Relaxed crystal structures

Zr3Ta2Si3O (P63/mcm), relaxed in r2SCAN:
{"group": "P6_3/mcm", "cell": {"a": 7.776, "c": 5.377}, "sites": [["Ta", "4d", "1/3", "2/3", 0], ["Zr", "6g", 0.2425, 0, 0.25], ["Si", "6g", 0.5936, 0, 0.25], ["O", "2b", 0, 0, 0]]}

Zr3Nb2Si3O (P63/mcm), relaxed in r2SCAN:
{"group": "P6_3/mcm", "cell": {"a": 7.796, "c": 5.38}, "sites": [["Nb", "4d", "1/3", "2/3", 0], ["Zr", "6g", 0.2421, 0, 0.25], ["Si", "6g", 0.5937, 0, 0.25], ["O", "2b", 0, 0, 0]]}

Zr3Re3O (Fd-3m), relaxed in r2SCAN:
{"group": "Fd-3m", "origin": 2, "cell": {"a": 12.231}, "sites": [["Zr", "48f", 0.3178, 0.125, 0.125], ["Re", "32e", 0.2949, 0.2949, 0.2949], ["Re", "16d", 0.5, 0.5, 0.5], ["O", "16c", 0, 0, 0]]}
